Relaxed point defects in Y2Mo4O15 (P21/c)

Each is one defect in a periodic cell, named by the atoms that it adds and removes. Nearby atoms may have rearranged, and its site needn't be the most stable one. Unless it was free, the lattice is the bulk crystal's, which may come from another functional.

Cr in place of one Y atom (CrMo16O60Y7, charge +3, atomic moments summing to 1.8 μB), loosely relaxed in r2SCAN:
84
Lattice="-4.0091 0 -10.2215 6.8183 -9.6052 0.0137 -6.8183 -9.6052 -0.0137" pbc="T T T"
O -3.937 -9.696 -10.183
Mo -6.836 -7.207 -10.121
O -1.281 -6.206 -9.453
O -2.355 -3.377 -9.491
O -2.301 -12.913 -9.354
O 0.02 -11.271 -9.156
O -7.036 -11.14 -9.221
O -7.868 -6.13 -9.204
O 0.608 -8.333 -9.129
O -6.013 -8.378 -9.026
Mo -3.657 -18.268 -8.661
O -3.73 -16.538 -8.708
O -3.719 -6.969 -8.556
Mo -3.716 -8.701 -8.519
O -8.803 -9.023 -8.368
O -2.037 -9.109 -8.294
O -4.877 -14.095 -8.161
O -4.91 -4.447 -8.052
Y -2.672 -5.001 -7.982
Y -2.643 -14.658 -7.926
Y 0.028 -9.851 -7.376
Y -6.834 -9.799 -7.384
O 2.284 -9.322 -7.294
O -0.625 -4.247 -7.166
O -4.535 -9.29 -7.103
O -0.645 -13.907 -6.991
Mo -5.79 -13.423 -6.84
O -5.752 -11.693 -6.796
Mo 1.011 -13.498 -6.649
O 1.023 -11.767 -6.499
O -3.312 -13.129 -6.296
O -1.561 -10.832 -6.113
O -2.431 -6.262 -6.094
O -3.369 -3.49 -6.127
O -1.59 -1.287 -6.089
O -2.698 -16.093 -6.039
O -0.299 -8.108 -5.974
O -7.461 -8.328 -5.712
Mo -2.483 -11.999 -5.196
O -5.5 -14.148 -5.123
O -5.462 -4.912 -5.105
Mo -2.508 -2.358 -5.078
Mo -1.451 -7.221 -5.014
Mo -1.845 -17.025 -4.837
O -3.67 -11.164 -4.197
O -2.495 -8.333 -4.177
O -1.393 -12.887 -4.119
O -1.395 -3.263 -4.076
O 3.262 -11.031 -3.897
O -0.974 -15.94 -3.793
O 3.777 -8.508 -3.843
O -0.549 -6.122 -3.833
O 1.468 -7.199 -3.713
O -5.104 -7.478 -3.631
Mo 1.712 -5.43 -3.551
Mo -4.959 -5.749 -3.537
O -3.4 -14.888 -3.295
O -3.276 -5.394 -3.233
O -6.407 -9.908 -3.052
O 1.292 -9.66 -2.931
Y -4.079 -9.382 -2.916
Cr 3 -9.627 -2.669
Y -1.334 -14.162 -2.279
O 0.916 -14.692 -2.213
O -1.469 -9.895 -2.228
Y -1.336 -4.589 -2.2
O 0.957 -4.772 -2.135
O 4.673 -10.102 -1.908
O -0.176 -12.135 -1.561
Mo 0.032 -10.433 -1.618
Mo -0.407 -0.868 -1.617
O 2.947 -8.267 -1.364
O -0.425 -2.58 -1.442
O -4.778 -10.873 -1.269
O 2.263 -10.901 -1.212
O -2.886 -13.068 -1.092
O -3.78 -8.083 -1.095
O -2.946 -3.682 -0.951
O -1.8 -15.927 -0.899
O -1.606 -6.291 -0.766
Mo -3.973 -12.039 -0.164
O -0.027 -19.114 -0.085
Mo 3.811 -7.283 -0.071
Mo 2.964 -12.109 -0.041

Cr in place of one Y atom (CrMo16O60Y7, charge +1, atomic moments summing to 1.8 μB), loosely relaxed in r2SCAN:
84
Lattice="-4.0091 0 -10.2215 6.8183 -9.6052 0.0137 -6.8183 -9.6052 -0.0137" pbc="T T T"
O -3.936 -9.681 -10.21
Mo -6.882 -7.194 -10.099
O -2.367 -3.347 -9.471
O -2.294 -12.931 -9.367
O -1.24 -6.181 -9.406
O -7.877 -6.096 -9.159
O 0.002 -11.256 -9.12
O -7.002 -11.158 -9.143
O 0.669 -8.332 -9.123
O -6.063 -8.37 -9.021
Mo -3.653 -18.272 -8.667
O -3.714 -16.538 -8.723
O -3.745 -6.977 -8.683
Mo -3.686 -8.709 -8.586
O -8.798 -9.018 -8.37
O -2 -9.062 -8.324
O -4.898 -14.082 -8.118
O -4.941 -4.458 -8.06
Y -2.702 -5.024 -8.01
Y -2.66 -14.645 -7.893
Y 0.042 -9.793 -7.361
Y -6.823 -9.81 -7.342
O 2.313 -9.325 -7.284
O -4.517 -9.323 -7.18
O -0.686 -4.252 -7.155
O -0.642 -13.89 -6.969
Mo -5.85 -13.45 -6.794
O -5.8 -11.714 -6.662
Mo 1.019 -13.479 -6.64
O 1.012 -11.746 -6.511
O -3.281 -13.104 -6.293
O -2.544 -6.339 -6.203
O -1.568 -10.786 -6.129
O -3.431 -3.502 -6.149
O -1.66 -1.249 -6.114
O -2.692 -16.115 -6.026
O -0.275 -8.057 -5.986
O -7.394 -8.296 -5.733
O -5.508 -14.258 -5.175
Mo -2.466 -11.967 -5.2
O 1.31 -14.494 -5.066
Mo -1.511 -7.203 -5.07
Mo -2.573 -2.341 -5.101
Mo -1.793 -17.024 -4.828
O -3.66 -11.149 -4.194
O -2.511 -8.345 -4.197
O -1.348 -12.836 -4.142
O -1.445 -3.204 -4.072
O 3.161 -11.059 -3.978
O -0.756 -6.053 -3.949
O -0.912 -15.906 -3.815
O 3.969 -8.553 -3.807
O 1.703 -7.215 -3.762
O -5.092 -7.478 -3.605
Mo 1.771 -5.549 -3.56
Mo -5.029 -5.741 -3.507
O -3.357 -14.766 -3.278
O -3.374 -5.324 -3.195
O -6.348 -9.904 -3.019
O 1.192 -9.691 -2.931
Y -4.013 -9.368 -2.885
Cr 3.028 -9.63 -2.646
Y -1.365 -14.146 -2.302
Y -1.318 -4.616 -2.262
O -1.571 -9.872 -2.201
O 0.864 -14.721 -2.15
O 0.898 -5.021 -2.12
O 4.711 -10.186 -1.905
O -0.153 -12.103 -1.677
Mo -0.007 -10.385 -1.694
Mo -0.381 -0.909 -1.622
O -0.321 -2.626 -1.485
O -4.653 -10.895 -1.258
O 2.94 -8.246 -1.277
O 2.301 -10.886 -1.194
O -2.821 -13.112 -0.963
O -3.869 -8.06 -1.046
O -1.791 -15.926 -0.917
O -2.884 -3.649 -0.932
O -1.672 -6.3 -0.787
Mo -3.926 -12.05 -0.107
O -6.806 -9.578 -0.083
Mo 3.832 -7.27 -0.052
Mo 2.979 -12.099 -0.036

Cr in place of one Y atom (CrMo16O60Y7, charge -1, atomic moments summing to 3.5 μB), loosely relaxed in r2SCAN:
84
Lattice="-4.0091 0 -10.2215 6.8183 -9.6052 0.0137 -6.8183 -9.6052 -0.0137" pbc="T T T"
O -10.739 -9.599 -10.177
Mo -6.908 -7.155 -10.111
O -2.321 -12.912 -9.457
O -2.311 -3.328 -9.366
O -1.191 -6.115 -9.328
O -6.901 -11.205 -9.177
O -0.1 -11.189 -9.197
O -7.829 -6.012 -9.155
O 0.702 -8.294 -9.082
O -6.095 -8.331 -9.041
O -3.651 -16.508 -8.753
Mo -3.656 -8.696 -8.655
O -3.735 -6.954 -8.695
Mo -3.6 -18.248 -8.618
O -1.972 -9.038 -8.372
O -8.741 -8.998 -8.299
O -4.927 -14.109 -8.097
O -4.925 -4.477 -8.083
Y -2.643 -14.605 -7.93
Y -2.68 -5.047 -7.948
Y -6.775 -9.823 -7.36
Y 0.061 -9.787 -7.424
O -4.491 -9.387 -7.274
O 2.324 -9.282 -7.244
O -0.626 -13.832 -6.981
O -0.668 -4.339 -7.026
Mo -5.823 -13.517 -6.718
Mo 1.048 -13.445 -6.676
O -5.821 -11.78 -6.588
O 1.051 -11.707 -6.595
O -3.313 -13.072 -6.33
O -1.557 -10.781 -6.162
O -3.417 -3.467 -6.202
O -2.561 -16.046 -6.099
O -2.607 -6.395 -6.128
O -1.608 -1.231 -6.147
O -0.314 -8.066 -6.016
O -7.202 -8.224 -5.833
O -5.411 -14.41 -5.151
Mo -2.506 -11.924 -5.233
O 1.349 -14.398 -5.082
Mo -2.553 -2.304 -5.138
Mo -1.514 -7.244 -5.032
Mo -1.59 -16.925 -4.905
O -3.716 -11.078 -4.275
O -1.458 -12.808 -4.128
O 3.196 -10.981 -4.068
O -2.434 -8.394 -4.081
O -1.45 -3.201 -4.099
O -0.71 -6.074 -3.964
O -0.703 -15.764 -3.881
O 4.26 -8.413 -3.906
O 1.701 -7.444 -3.668
O -5.036 -7.453 -3.641
Mo 1.788 -5.756 -3.529
Mo -5.038 -5.717 -3.529
O -3.336 -14.984 -3.261
O -3.37 -5.306 -3.251
O 0.367 -9.91 -3.052
O -6.316 -9.867 -2.99
Y -4.054 -9.377 -2.828
Cr 3.118 -9.545 -2.673
Y -1.349 -14.181 -2.305
Y -1.314 -4.588 -2.29
O 0.929 -14.712 -2.118
O 0.919 -5.153 -2.121
O -2.094 -10.138 -1.832
O 4.875 -10.161 -1.672
O -0.324 -12.256 -1.562
Mo -0.384 -10.505 -1.647
O -0.276 -2.711 -1.516
Mo -0.258 -0.963 -1.549
O 2.189 -10.856 -1.315
O -4.752 -10.901 -1.183
O 2.995 -8.128 -1.215
O -2.96 -13.177 -1.037
O -3.976 -7.988 -1.008
O -2.919 -3.569 -1.049
O -1.713 -15.862 -0.853
O -1.703 -6.298 -0.849
Mo 2.906 -12.025 -0.161
Mo -3.92 -12.059 -0.098
O 0.048 -9.567 -0.046
Mo 3.884 -7.202 -0.002

Cr in place of one Y atom (CrMo16O60Y7, atomic moments summing to 2.7 μB), loosely relaxed in r2SCAN:
84
Lattice="-4.0091 0 -10.2215 6.8183 -9.6052 0.0137 -6.8183 -9.6052 -0.0137" pbc="T T T"
O -3.956 -9.667 -10.205
Mo -6.891 -7.178 -10.093
O -2.311 -12.946 -9.365
O -1.228 -6.171 -9.381
O -2.36 -3.342 -9.449
O -0.022 -11.253 -9.131
O -6.976 -11.174 -9.131
O 0.688 -8.331 -9.111
O -7.871 -6.071 -9.149
O -6.082 -8.353 -9.014
Mo -3.645 -18.273 -8.669
O -3.705 -16.538 -8.736
O -3.741 -6.982 -8.689
Mo -3.675 -8.718 -8.602
O -8.79 -9.021 -8.37
O -1.989 -9.067 -8.328
O -4.911 -14.091 -8.103
O -4.946 -4.469 -8.071
Y -2.702 -5.034 -8.012
Y -2.663 -14.659 -7.869
Y 0.05 -9.795 -7.378
Y -6.823 -9.801 -7.327
O 2.319 -9.34 -7.291
O -4.514 -9.346 -7.203
O -0.695 -4.254 -7.134
O -0.635 -13.884 -6.964
Mo -5.856 -13.454 -6.777
Mo 1.029 -13.48 -6.643
O -5.81 -11.719 -6.639
O 1.016 -11.745 -6.525
O -3.291 -13.086 -6.307
O -2.543 -6.332 -6.194
O -3.448 -3.504 -6.164
O -1.559 -10.778 -6.131
O -1.673 -1.252 -6.121
O -2.684 -16.085 -6.042
O -0.265 -8.04 -6.014
O -7.353 -8.28 -5.768
O -5.506 -14.269 -5.165
Mo -2.465 -11.961 -5.209
O 1.316 -14.489 -5.068
Mo -1.496 -7.203 -5.076
Mo -2.589 -2.343 -5.107
Mo -1.759 -17.004 -4.845
O -1.357 -12.846 -4.164
O -3.658 -11.149 -4.2
O -2.489 -8.357 -4.216
O -1.456 -3.218 -4.088
O 3.144 -11.079 -3.984
O 4.034 -8.503 -3.884
O -0.745 -6.061 -3.944
O -0.879 -15.877 -3.805
O 1.728 -7.229 -3.74
O -5.06 -7.482 -3.604
Mo -5.028 -5.746 -3.507
Mo 1.776 -5.562 -3.546
O -3.362 -14.748 -3.265
O -3.37 -5.322 -3.21
O -6.273 -9.909 -3.037
O 0.988 -9.668 -2.902
Y -3.969 -9.375 -2.861
Cr 3.014 -9.671 -2.607
Y -1.346 -14.154 -2.308
Y -1.319 -4.603 -2.265
O 0.889 -14.732 -2.13
O -1.732 -9.906 -2.125
O 0.893 -5.037 -2.108
O 4.806 -10.116 -1.936
O -0.191 -12.121 -1.721
Mo -0.11 -10.384 -1.707
Mo -0.329 -0.897 -1.641
O -0.321 -2.624 -1.514
O -4.64 -10.902 -1.237
O 2.277 -10.921 -1.209
O 2.938 -8.246 -1.224
O -2.827 -13.136 -0.95
O -3.9 -8.032 -1.03
O -1.79 -15.922 -0.916
O -2.894 -3.657 -0.938
O -1.678 -6.294 -0.792
Mo -3.911 -12.059 -0.093
O -6.776 -9.574 -0.078
Mo 2.955 -12.111 -0.044
Mo 3.839 -7.267 -0.038

Cr in place of one Y atom (CrMo16O60Y7, charge +2, atomic moments summing to 0.9 μB), loosely relaxed in r2SCAN:
84
Lattice="-4.0091 0 -10.2215 6.8183 -9.6052 0.0137 -6.8183 -9.6052 -0.0137" pbc="T T T"
O -3.92 -9.707 -10.174
Mo -6.865 -7.231 -10.108
O -1.283 -6.213 -9.456
O -2.371 -3.37 -9.491
O -2.268 -12.941 -9.356
O -7.055 -11.131 -9.193
O -7.887 -6.149 -9.182
O 0.016 -11.251 -9.119
O 0.647 -8.302 -9.103
O -6.027 -8.4 -9.024
Mo -3.658 -18.279 -8.656
O -3.724 -16.547 -8.695
O -3.757 -6.968 -8.635
Mo -3.709 -8.697 -8.536
O -8.802 -9.033 -8.368
O -2.021 -9.06 -8.302
O -4.882 -14.087 -8.144
Y -2.706 -5.02 -7.993
O -4.929 -4.424 -8.049
Y -2.657 -14.658 -7.902
Y -6.82 -9.821 -7.361
Y 0.025 -9.802 -7.339
O 2.299 -9.342 -7.283
O -0.676 -4.256 -7.201
O -4.525 -9.298 -7.119
O -0.65 -13.902 -6.988
Mo -5.842 -13.458 -6.826
O -5.791 -11.72 -6.713
Mo 1 -13.478 -6.637
O 0.997 -11.747 -6.477
O -3.275 -13.128 -6.275
O -2.519 -6.323 -6.186
O -1.598 -10.794 -6.129
O -3.391 -3.49 -6.129
O -1.627 -1.25 -6.088
O -2.679 -16.133 -6.025
O -0.287 -8.091 -5.948
O -7.376 -8.287 -5.738
O -5.526 -14.271 -5.203
Mo -2.467 -11.982 -5.185
O 1.323 -14.495 -5.079
Mo -2.521 -2.356 -5.084
Mo -1.522 -7.22 -5.046
Mo -1.782 -17.036 -4.836
O -3.654 -11.176 -4.157
O -2.562 -8.349 -4.197
O -1.309 -12.826 -4.145
O -1.388 -3.237 -4.089
O 3.243 -11.067 -3.897
O -0.754 -6.095 -3.911
O -0.932 -15.916 -3.812
O 3.967 -8.609 -3.813
O 1.735 -7.198 -3.755
O -5.138 -7.454 -3.582
Mo 1.78 -5.527 -3.579
Mo -5.031 -5.717 -3.504
O -3.348 -14.73 -3.311
O -3.373 -5.319 -3.183
O -6.414 -9.92 -3.063
O 1.36 -9.639 -2.922
Y -4.098 -9.36 -2.933
Cr 3.074 -9.638 -2.655
Y -1.388 -14.122 -2.309
O -1.399 -9.835 -2.25
O 0.849 -14.664 -2.173
Y -1.305 -4.645 -2.248
O 0.918 -4.991 -2.136
O 4.7 -10.202 -1.878
O -0.168 -12.106 -1.595
Mo 0.082 -10.411 -1.634
Mo -0.359 -0.921 -1.612
O -0.349 -2.634 -1.47
O -4.804 -10.857 -1.259
O 3.029 -8.287 -1.35
O 2.284 -10.912 -1.199
O -2.878 -13.024 -1.053
O -3.814 -8.116 -1.074
O -1.787 -15.89 -0.883
O -2.87 -3.662 -0.918
O -1.656 -6.315 -0.77
O -0.033 -19.145 -0.074
Mo -3.992 -12.019 -0.145
Mo 3.842 -7.267 -0.059
Mo 2.999 -12.113 -0.024

Cr in place of one Y atom (CrMo16O60Y7, charge +4, atomic moments summing to 0.8 μB), loosely relaxed in r2SCAN:
84
Lattice="-4.0091 0 -10.2215 6.8183 -9.6052 0.0137 -6.8183 -9.6052 -0.0137" pbc="T T T"
O -3.928 -9.682 -10.217
Mo -6.824 -7.221 -10.12
O -1.269 -6.208 -9.472
O -2.358 -3.388 -9.489
O -2.311 -12.881 -9.355
O 0.025 -11.252 -9.163
O -7.061 -11.128 -9.245
O -7.871 -6.143 -9.222
O 0.608 -8.317 -9.12
O -5.995 -8.383 -9.017
O -3.726 -16.55 -8.687
Mo -3.639 -18.278 -8.638
O -3.692 -6.976 -8.563
Mo -3.701 -8.708 -8.534
O -2.019 -9.122 -8.337
O -8.789 -9.034 -8.331
O -4.892 -14.114 -8.195
Y -2.653 -14.647 -7.969
Y -2.67 -5.006 -7.97
O -4.898 -4.448 -8.01
Y 0.022 -9.866 -7.353
Y -6.805 -9.806 -7.4
O 2.279 -9.335 -7.285
O -0.615 -4.28 -7.152
O -4.507 -9.306 -7.115
O -0.672 -13.904 -7.011
Mo -5.777 -13.446 -6.853
O -5.764 -11.714 -6.829
Mo 0.976 -13.507 -6.636
O 1.022 -11.777 -6.468
O -3.35 -13.125 -6.329
O -1.576 -10.844 -6.117
O -2.466 -6.255 -6.081
O -3.299 -3.47 -6.099
O -2.66 -16.062 -6.049
O -0.325 -8.094 -5.991
O -1.566 -1.265 -6.036
O -7.477 -8.324 -5.703
Mo -2.515 -12.009 -5.214
O -5.474 -14.181 -5.133
O -5.458 -4.891 -5.094
Mo -1.471 -7.213 -5.018
Mo -2.465 -2.355 -5.045
Mo -1.834 -16.992 -4.843
O -3.689 -11.169 -4.208
O -2.51 -8.329 -4.187
O -1.437 -12.919 -4.139
O -1.353 -3.25 -4.055
O -0.937 -15.931 -3.811
O 3.293 -11.007 -3.794
O 3.722 -8.504 -3.836
O -0.591 -6.091 -3.832
O 1.332 -7.198 -3.664
O -5.101 -7.458 -3.604
Mo 1.704 -5.452 -3.55
Mo -4.961 -5.729 -3.517
O -3.397 -15.011 -3.288
O -3.284 -5.358 -3.207
O -6.406 -9.914 -3.07
O 1.339 -9.642 -2.95
Y -4.082 -9.379 -2.928
Cr 3.042 -9.608 -2.682
Y -1.353 -14.143 -2.285
O -1.442 -9.886 -2.275
O 0.896 -14.675 -2.203
O 0.971 -4.722 -2.158
Y -1.33 -4.601 -2.158
O 4.71 -10.041 -1.911
O -0.18 -12.127 -1.571
Mo 0.045 -10.429 -1.642
Mo -0.364 -0.858 -1.606
O 2.939 -8.348 -1.384
O -0.462 -2.566 -1.426
O -4.844 -10.872 -1.27
O 2.278 -10.911 -1.246
O -2.914 -13.055 -1.117
O -3.751 -8.112 -1.094
O -1.811 -15.964 -0.922
O -2.951 -3.69 -0.927
O -1.585 -6.304 -0.754
Mo -4.002 -12.036 -0.176
O -0.018 -19.093 -0.073
Mo 3.815 -7.296 -0.067
Mo 2.966 -12.098 -0.038
